Relaxed structures from a DFT study of SiClN(CH3)2 adsorbed on Si-terminated TiSi(210) (axes b < c < a)

They can include metastable forms and reference structures, such as a clean host or a free molecule. Learned potentials proposed many of the starting structures, and made any amorphous part.

A slab (C2ClH6NSi33Ti32), relaxed in rev-vdW-DF2 with the first 36 atoms held:
75
Lattice="10.9641 0 0 -4.5495 8.8918 0 0 0 25" pbc="T T F"
Si -0.157 1.901 6
Si 4.657 3.206 6
Si -2.432 6.347 6
Si 2.382 7.652 6
Ti 2.087 3.151 6.142
Ti 6.984 4.295 6.142
Ti -0.188 7.597 6.142
Ti 4.709 8.741 6.142
Ti 1.447 0.019 6.636
Ti 6.344 1.162 6.636
Ti -0.828 4.465 6.636
Ti 4.069 5.608 6.636
Si 3.774 1.107 6.778
Si 8.588 2.413 6.778
Si 1.499 5.553 6.778
Si 6.313 6.859 6.778
Si 8.401 0.67 8.426
Si 2.251 1.975 8.426
Si 6.126 5.116 8.426
Si -0.024 6.421 8.426
Ti -0.319 1.92 8.568
Ti 4.578 3.064 8.568
Ti -2.594 6.366 8.568
Ti 2.303 7.51 8.568
Ti 7.73 3.234 9.062
Ti 1.663 4.377 9.062
Ti 5.455 7.68 9.062
Ti -0.612 8.823 9.062
Si 6.182 1.181 9.204
Si -0.907 4.322 9.204
Si 3.907 5.627 9.204
Si -3.182 8.768 9.204
Si -0.155 0.744 10.852
Si 3.72 3.885 10.852
Si -2.43 5.19 10.852
Si 1.445 8.331 10.852
Ti 8.228 0.693 11.039
Ti 2.174 1.822 11.045
Ti 5.961 5.137 11.033
Ti -0.096 6.261 11.023
Ti 5.314 2.01 11.503
Ti -0.742 3.144 11.512
Ti 3.038 6.445 11.511
Ti -3.021 7.589 11.498
Si 7.625 3.129 11.63
Si 5.349 7.577 11.617
Si -0.747 8.79 11.622
Si 1.514 4.352 11.666
Ti 3.611 3.844 13.341
Ti -2.48 5.058 13.347
Ti -0.192 0.61 13.351
Si -0.959 7.137 13.438
Ti 1.31 8.351 13.389
Si 1.306 2.707 13.525
Si 6.188 3.903 13.516
Si 3.934 8.355 13.502
Ti 2.949 0.822 13.765
Ti 7.868 1.888 13.781
Ti 5.661 6.352 13.752
Ti 0.673 5.25 13.964
Si 3.106 6.203 14.142
Si 5.243 1.834 14.193
Si -0.941 3.151 14.192
Si -3.166 7.623 14.183
Si 1.544 7.353 15.662
N 0.629 5.832 16.143
H -1.181 6.944 16.309
H 2.311 4.564 16.481
H -1.306 5.231 16.787
C -0.659 6.123 16.817
C 1.347 4.809 16.945
H 0.731 3.896 16.998
Cl 2.614 7.854 17.424
H -0.481 6.406 17.869
H 1.532 5.181 17.967

A slab (C2ClH6NSi33Ti32), relaxed in rev-vdW-DF2 with the first 36 atoms held:
75
Lattice="10.9641 0 0 -4.5495 8.8918 0 0 0 25" pbc="T T F"
Si -0.157 1.901 6
Si 4.657 3.206 6
Si -2.432 6.347 6
Si 2.382 7.652 6
Ti 2.087 3.151 6.142
Ti 6.984 4.295 6.142
Ti -0.188 7.597 6.142
Ti 4.709 8.741 6.142
Ti 1.447 0.019 6.636
Ti 6.344 1.162 6.636
Ti -0.828 4.465 6.636
Ti 4.069 5.608 6.636
Si 3.774 1.107 6.778
Si 8.588 2.413 6.778
Si 1.499 5.553 6.778
Si 6.313 6.859 6.778
Si 8.401 0.67 8.426
Si 2.251 1.975 8.426
Si 6.126 5.116 8.426
Si -0.024 6.421 8.426
Ti -0.319 1.92 8.568
Ti 4.578 3.064 8.568
Ti -2.594 6.366 8.568
Ti 2.303 7.51 8.568
Ti 7.73 3.234 9.062
Ti 1.663 4.377 9.062
Ti 5.455 7.68 9.062
Ti -0.612 8.823 9.062
Si 6.182 1.181 9.204
Si -0.907 4.322 9.204
Si 3.907 5.627 9.204
Si -3.182 8.768 9.204
Si -0.155 0.744 10.852
Si 3.72 3.885 10.852
Si -2.43 5.19 10.852
Si 1.445 8.331 10.852
Ti 8.233 0.686 11.047
Ti 2.17 1.83 11.026
Ti 5.958 5.153 11.044
Ti -0.107 6.273 11.032
Ti 5.319 1.994 11.48
Ti -0.739 3.134 11.498
Ti 3.049 6.458 11.517
Ti -3.021 7.591 11.488
Si 1.515 4.358 11.613
Si -0.761 8.795 11.611
Si 7.645 3.117 11.657
Si 5.354 7.577 11.693
Ti 3.561 3.941 13.345
Ti 1.31 8.392 13.348
Ti -0.223 0.668 13.358
Si 6.115 3.925 13.379
Ti -2.486 5.092 13.369
Si 1.311 2.739 13.503
Si -0.958 7.197 13.511
Si 3.898 8.401 13.56
Ti 2.918 0.834 13.741
Ti 0.663 5.281 13.762
Ti 7.841 1.964 13.938
Ti 5.581 6.323 13.978
Si 5.174 1.856 14.12
Si -3.21 7.684 14.11
Si -0.901 3.192 14.164
Si 2.924 6.32 14.191
Si 7.425 4.739 15.511
H 4.593 3.907 16.136
N 5.935 5.564 16.181
Cl 7.413 2.683 16.471
C 4.867 4.741 16.796
H 7.14 7.225 16.776
H 3.976 5.365 16.96
C 6.247 6.682 17.112
H 5.4 7.388 17.132
H 5.207 4.33 17.763
H 6.417 6.299 18.133

A slab (C2ClH6NSi33Ti32), relaxed in rev-vdW-DF2 with the first 36 atoms held:
75
Lattice="10.9641 0 0 -4.5495 8.8918 0 0 0 25" pbc="T T F"
Si -0.157 1.901 6
Si 4.657 3.206 6
Si -2.432 6.347 6
Si 2.382 7.652 6
Ti 2.087 3.151 6.142
Ti 6.984 4.295 6.142
Ti -0.188 7.597 6.142
Ti 4.709 8.741 6.142
Ti 1.447 0.019 6.636
Ti 6.344 1.162 6.636
Ti -0.828 4.465 6.636
Ti 4.069 5.608 6.636
Si 3.774 1.107 6.778
Si 8.588 2.413 6.778
Si 1.499 5.553 6.778
Si 6.313 6.859 6.778
Si 8.401 0.67 8.426
Si 2.251 1.975 8.426
Si 6.126 5.116 8.426
Si -0.024 6.421 8.426
Ti -0.319 1.92 8.568
Ti 4.578 3.064 8.568
Ti -2.594 6.366 8.568
Ti 2.303 7.51 8.568
Ti 7.73 3.234 9.062
Ti 1.663 4.377 9.062
Ti 5.455 7.68 9.062
Ti -0.612 8.823 9.062
Si 6.182 1.181 9.204
Si -0.907 4.322 9.204
Si 3.907 5.627 9.204
Si -3.182 8.768 9.204
Si -0.155 0.744 10.852
Si 3.72 3.885 10.852
Si -2.43 5.19 10.852
Si 1.445 8.331 10.852
Ti 8.231 0.695 11.035
Ti 2.174 1.817 11.024
Ti 5.956 5.139 11.038
Ti -0.1 6.271 11.038
Ti 5.32 2 11.511
Ti -0.744 3.144 11.505
Ti 3.041 6.442 11.511
Ti -3.018 7.594 11.506
Si 7.626 3.131 11.622
Si 1.521 4.346 11.613
Si 5.343 7.573 11.627
Si -0.758 8.81 11.666
Ti 3.598 3.919 13.346
Ti -2.449 5.034 13.345
Ti -0.212 0.618 13.382
Si 1.325 2.713 13.447
Ti 1.331 8.357 13.356
Si 6.194 3.911 13.515
Si -0.92 7.149 13.5
Si 3.9 8.351 13.521
Ti 7.882 1.901 13.771
Ti 0.672 5.244 13.765
Ti 5.557 6.324 13.776
Ti 2.944 0.807 13.961
Si -3.181 7.476 14.107
Si 5.264 1.835 14.185
Si -0.91 3.182 14.177
Si 2.951 6.278 14.199
Si 0.703 0.306 15.661
N 2.361 0.926 16.144
H 1.632 2.925 16.277
H -1.297 7.915 16.503
C 2.322 2.254 16.805
H 3.327 2.706 16.788
C 3.217 0.024 16.954
H 4.238 0.434 16.997
Cl 6.419 8.245 17.429
H 1.991 2.147 17.854
H -1.731 8.826 17.979

A slab (C2ClH6NSi33Ti32), relaxed in rev-vdW-DF2 with the first 36 atoms held:
75
Lattice="10.9641 0 0 -4.5495 8.8918 0 0 0 25" pbc="T T F"
Si -0.157 1.901 6
Si 4.657 3.206 6
Si -2.432 6.347 6
Si 2.382 7.652 6
Ti 2.087 3.151 6.142
Ti 6.984 4.295 6.142
Ti -0.188 7.597 6.142
Ti 4.709 8.741 6.142
Ti 1.447 0.019 6.636
Ti 6.344 1.162 6.636
Ti -0.828 4.465 6.636
Ti 4.069 5.608 6.636
Si 3.774 1.107 6.778
Si 8.588 2.413 6.778
Si 1.499 5.553 6.778
Si 6.313 6.859 6.778
Si 8.401 0.67 8.426
Si 2.251 1.975 8.426
Si 6.126 5.116 8.426
Si -0.024 6.421 8.426
Ti -0.319 1.92 8.568
Ti 4.578 3.064 8.568
Ti -2.594 6.366 8.568
Ti 2.303 7.51 8.568
Ti 7.73 3.234 9.062
Ti 1.663 4.377 9.062
Ti 5.455 7.68 9.062
Ti -0.612 8.823 9.062
Si 6.182 1.181 9.204
Si -0.907 4.322 9.204
Si 3.907 5.627 9.204
Si -3.182 8.768 9.204
Si -0.155 0.744 10.852
Si 3.72 3.885 10.852
Si -2.43 5.19 10.852
Si 1.445 8.331 10.852
Ti 8.229 0.686 11.023
Ti 2.181 1.821 11.04
Ti 5.962 5.135 11.044
Ti -0.099 6.26 11.037
Ti -0.734 3.138 11.431
Ti 5.323 1.993 11.515
Ti 3.045 6.455 11.524
Ti -3.021 7.591 11.506
Si 5.346 7.581 11.625
Si -0.752 8.78 11.625
Si 7.63 3.112 11.671
Si 1.523 4.364 11.667
Ti -0.159 0.591 13.332
Ti 3.614 3.937 13.362
Ti -2.512 5.074 13.357
Ti 1.318 8.368 13.361
Si 1.409 2.699 13.523
Si 6.165 3.92 13.508
Si -0.945 7.144 13.515
Si 3.909 8.396 13.527
Ti 2.964 0.785 13.782
Ti 5.596 6.361 13.767
Si -0.846 3.051 13.911
Ti 0.668 5.232 13.928
Ti 7.862 1.956 13.994
Si 5.221 1.846 14.188
Si 2.971 6.303 14.211
Si -3.186 7.618 14.18
Si -2.037 4.204 15.586
N 8.155 2.712 16.297
H 9.912 1.53 16.481
H 6.328 3.766 16.572
Cl -0.193 4.778 16.701
C 8.981 1.727 17.028
H 8.422 0.782 17.132
C 6.933 3.004 17.083
H 6.327 2.09 17.18
H 9.232 2.098 18.038
H 7.194 3.368 18.093

A slab (C2ClH6NSi33Ti32), relaxed in rev-vdW-DF2 with the first 36 atoms held:
75
Lattice="10.9641 0 0 -4.5495 8.8918 0 0 0 25" pbc="T T F"
Si -0.157 1.901 6
Si 4.657 3.206 6
Si -2.432 6.347 6
Si 2.382 7.652 6
Ti 2.087 3.151 6.142
Ti 6.984 4.295 6.142
Ti -0.188 7.597 6.142
Ti 4.709 8.741 6.142
Ti 1.447 0.019 6.636
Ti 6.344 1.162 6.636
Ti -0.828 4.465 6.636
Ti 4.069 5.608 6.636
Si 3.774 1.107 6.778
Si 8.588 2.413 6.778
Si 1.499 5.553 6.778
Si 6.313 6.859 6.778
Si 8.401 0.67 8.426
Si 2.251 1.975 8.426
Si 6.126 5.116 8.426
Si -0.024 6.421 8.426
Ti -0.319 1.92 8.568
Ti 4.578 3.064 8.568
Ti -2.594 6.366 8.568
Ti 2.303 7.51 8.568
Ti 7.73 3.234 9.062
Ti 1.663 4.377 9.062
Ti 5.455 7.68 9.062
Ti -0.612 8.823 9.062
Si 6.182 1.181 9.204
Si -0.907 4.322 9.204
Si 3.907 5.627 9.204
Si -3.182 8.768 9.204
Si -0.155 0.744 10.852
Si 3.72 3.885 10.852
Si -2.43 5.19 10.852
Si 1.445 8.331 10.852
Ti 8.231 0.693 11.038
Ti 2.174 1.826 11.038
Ti 5.956 5.141 11.035
Ti -0.101 6.263 11.024
Ti 5.316 1.996 11.511
Ti -0.743 3.148 11.506
Ti 3.045 6.446 11.511
Ti -3.019 7.59 11.505
Si 7.618 3.127 11.627
Si 5.351 7.577 11.622
Si -0.753 8.792 11.613
Si 1.517 4.364 11.666
Ti -0.174 0.588 13.345
Ti 1.324 8.365 13.346
Ti 3.605 3.91 13.356
Ti -2.487 5.064 13.382
Si -0.95 7.159 13.445
Si 1.354 2.704 13.5
Si 6.174 3.905 13.521
Si 3.919 8.357 13.515
Ti 2.946 0.798 13.764
Ti 7.831 1.878 13.776
Ti 5.608 6.347 13.771
Ti 0.669 5.253 13.961
Si -0.907 3.031 14.107
Si 5.225 1.832 14.198
Si 2.989 6.281 14.185
Si -3.185 7.628 14.177
Si -1.572 4.754 15.661
N 0.087 5.373 16.143
H -0.635 7.374 16.271
H 0.977 3.469 16.504
C 0.051 6.701 16.803
H 1.058 7.149 16.789
C 0.943 4.47 16.953
H 1.965 4.88 16.993
Cl 8.694 3.804 17.43
H -0.284 6.597 17.85
H 0.547 4.383 17.979
